Relaxed structures: LiNiH3

In LiNiH3, one H atom in 24 was replaced by N, O or F. All runs used one cell of 40 atoms, in which the atoms and the lattice relaxed.

LiNiH3 (Pm-3m), relaxed in PBEsol (our DFT code):
{"group": "Pm-3m", "cell": {"a": 3.209}, "sites": [["H", "3c", 0, 0.5, 0.5], ["Li", "1a", 0, 0, 0], ["Ni", "1b", 0.5, 0.5, 0.5]]}

LiNiH3 (Pm-3m), relaxed in BEEF-vdW (VASP):
{"group": "Pm-3m", "cell": {"a": 3.266}, "sites": [["H", "3c", 0, 0.5, 0.5], ["Li", "1a", 0, 0, 0], ["Ni", "1b", 0.5, 0.5, 0.5]]}

N substituting for H in LiNiH3 (Pm-3m), 1 in 24, spin-polarized, relaxed in PBEsol (our DFT code):
{"group": "P4/mmm", "cell": {"a": 6.425, "c": 6.588}, "sites": [["H", "1b", 0, 0, 0.5], ["H", "1c", 0.5, 0.5, 0], ["H", "1d", 0.5, 0.5, 0.5], ["H", "2e", 0, 0.5, 0.5], ["H", "2f", 0, 0.5, 0], ["H", "8s", 0, 0.2551, 0.2775], ["H", "8t", 0.2493, 0.5, 0.2506], ["Li", "4j", 0.2416, 0.2416, 0], ["Li", "4k", 0.2572, 0.2572, 0.5], ["N", "1a", 0, 0, 0], ["Ni", "2g", 0, 0, 0.2628], ["Ni", "2h", 0.5, 0.5, 0.2489], ["Ni", "4i", 0, 0.5, 0.2534]]}

N substituting for H in LiNiH3 (Pm-3m), 1 in 24, spin-polarized, relaxed in BEEF-vdW (VASP):
{"group": "P4/mmm", "cell": {"a": 6.534, "c": 6.712}, "sites": [["H", "1b", 0, 0, 0.5], ["H", "1c", 0.5, 0.5, 0], ["H", "1d", 0.5, 0.5, 0.5], ["H", "2e", 0, 0.5, 0.5], ["H", "2f", 0, 0.5, 0], ["H", "8s", 0, 0.2556, 0.2758], ["H", "8t", 0.2492, 0.5, 0.2518], ["Li", "4j", 0.239, 0.239, 0], ["Li", "4k", 0.2574, 0.2574, 0.5], ["N", "1a", 0, 0, 0], ["Ni", "2g", 0, 0, 0.2637], ["Ni", "2h", 0.5, 0.5, 0.2488], ["Ni", "4i", 0, 0.5, 0.2541]]}

N substituting for H in LiNiH3 (Pm-3m), 1 in 24, spin-polarized, relaxed in r2SCAN (our DFT code):
{"group": "P4/mmm", "cell": {"a": 6.45, "c": 6.598}, "sites": [["H", "1b", 0, 0, 0.5], ["H", "1c", 0.5, 0.5, 0], ["H", "1d", 0.5, 0.5, 0.5], ["H", "2e", 0, 0.5, 0.5], ["H", "2f", 0, 0.5, 0], ["H", "8s", 0, 0.2562, 0.273], ["H", "8t", 0.2493, 0.5, 0.2515], ["Li", "4j", 0.2414, 0.2414, 0], ["Li", "4k", 0.2563, 0.2563, 0.5], ["N", "1a", 0, 0, 0], ["Ni", "2g", 0, 0, 0.263], ["Ni", "2h", 0.5, 0.5, 0.2491], ["Ni", "4i", 0, 0.5, 0.254]]}

O substituting for H in LiNiH3 (Pm-3m), 1 in 24, relaxed in PBEsol (our DFT code):
{"group": "P4/mmm", "cell": {"a": 6.382, "c": 6.652}, "sites": [["H", "1b", 0, 0, 0.5], ["H", "1c", 0.5, 0.5, 0], ["H", "1d", 0.5, 0.5, 0.5], ["H", "2e", 0, 0.5, 0.5], ["H", "2f", 0, 0.5, 0], ["H", "8s", 0, 0.2539, 0.2782], ["H", "8t", 0.2495, 0.5, 0.2498], ["Li", "4j", 0.2234, 0.2234, 0], ["Li", "4k", 0.2563, 0.2563, 0.5], ["Ni", "2g", 0, 0, 0.275], ["Ni", "2h", 0.5, 0.5, 0.2481], ["Ni", "4i", 0, 0.5, 0.2535], ["O", "1a", 0, 0, 0]]}

O substituting for H in LiNiH3 (Pm-3m), 1 in 24, relaxed in BEEF-vdW (VASP):
{"group": "P4/mmm", "cell": {"a": 6.483, "c": 6.812}, "sites": [["H", "1b", 0, 0, 0.5], ["H", "1c", 0.5, 0.5, 0], ["H", "1d", 0.5, 0.5, 0.5], ["H", "2e", 0, 0.5, 0.5], ["H", "2f", 0, 0.5, 0], ["H", "8s", 0, 0.2538, 0.2776], ["H", "8t", 0.2495, 0.5, 0.2532], ["Li", "4j", 0.2179, 0.2179, 0], ["Li", "4k", 0.2575, 0.2575, 0.5], ["Ni", "2g", 0, 0, 0.2771], ["Ni", "2h", 0.5, 0.5, 0.248], ["Ni", "4i", 0, 0.5, 0.2545], ["O", "1a", 0, 0, 0]]}

O substituting for H in LiNiH3 (Pm-3m), 1 in 24, relaxed in r2SCAN (our DFT code):
{"group": "P4/mmm", "cell": {"a": 6.391, "c": 6.683}, "sites": [["H", "1b", 0, 0, 0.5], ["H", "1c", 0.5, 0.5, 0], ["H", "1d", 0.5, 0.5, 0.5], ["H", "2e", 0, 0.5, 0.5], ["H", "2f", 0, 0.5, 0], ["H", "8s", 0, 0.2542, 0.2757], ["H", "8t", 0.2494, 0.5, 0.2518], ["Li", "4j", 0.2213, 0.2213, 0], ["Li", "4k", 0.2566, 0.2566, 0.5], ["Ni", "2g", 0, 0, 0.2759], ["Ni", "2h", 0.5, 0.5, 0.2481], ["Ni", "4i", 0, 0.5, 0.2544], ["O", "1a", 0, 0, 0]]}

F substituting for H in LiNiH3 (Pm-3m), 1 in 24, relaxed in PBEsol (our DFT code):
{"group": "P4/mmm", "cell": {"a": 6.39, "c": 6.706}, "sites": [["F", "1a", 0, 0, 0], ["H", "1b", 0, 0, 0.5], ["H", "1c", 0.5, 0.5, 0], ["H", "1d", 0.5, 0.5, 0.5], ["H", "2e", 0, 0.5, 0.5], ["H", "2f", 0, 0.5, 0], ["H", "8s", 0, 0.2531, 0.2761], ["H", "8t", 0.2497, 0.5, 0.2499], ["Li", "4j", 0.2501, 0.2501, 0], ["Li", "4k", 0.2559, 0.2559, 0.5], ["Ni", "2g", 0, 0, 0.2815], ["Ni", "2h", 0.5, 0.5, 0.2494], ["Ni", "4i", 0, 0.5, 0.252]]}

F substituting for H in LiNiH3 (Pm-3m), 1 in 24, relaxed in BEEF-vdW (VASP):
{"group": "P4/mmm", "cell": {"a": 6.489, "c": 6.867}, "sites": [["F", "1a", 0, 0, 0], ["H", "1b", 0, 0, 0.5], ["H", "1c", 0.5, 0.5, 0], ["H", "1d", 0.5, 0.5, 0.5], ["H", "2e", 0, 0.5, 0.5], ["H", "2f", 0, 0.5, 0], ["H", "8s", 0, 0.2529, 0.2755], ["H", "8t", 0.2497, 0.5, 0.2507], ["Li", "4j", 0.2487, 0.2487, 0], ["Li", "4k", 0.2566, 0.2566, 0.5], ["Ni", "2g", 0, 0, 0.2832], ["Ni", "2h", 0.5, 0.5, 0.2493], ["Ni", "4i", 0, 0.5, 0.2531]]}

F substituting for H in LiNiH3 (Pm-3m), 1 in 24, relaxed in r2SCAN (our DFT code):
{"group": "P4/mmm", "cell": {"a": 6.4, "c": 6.733}, "sites": [["F", "1a", 0, 0, 0], ["H", "1b", 0, 0, 0.5], ["H", "1c", 0.5, 0.5, 0], ["H", "1d", 0.5, 0.5, 0.5], ["H", "2e", 0, 0.5, 0.5], ["H", "2f", 0, 0.5, 0], ["H", "8s", 0, 0.2532, 0.2737], ["H", "8t", 0.2497, 0.5, 0.2506], ["Li", "4j", 0.2496, 0.2496, 0], ["Li", "4k", 0.2561, 0.2561, 0.5], ["Ni", "2g", 0, 0, 0.2818], ["Ni", "2h", 0.5, 0.5, 0.2494], ["Ni", "4i", 0, 0.5, 0.2528]]}
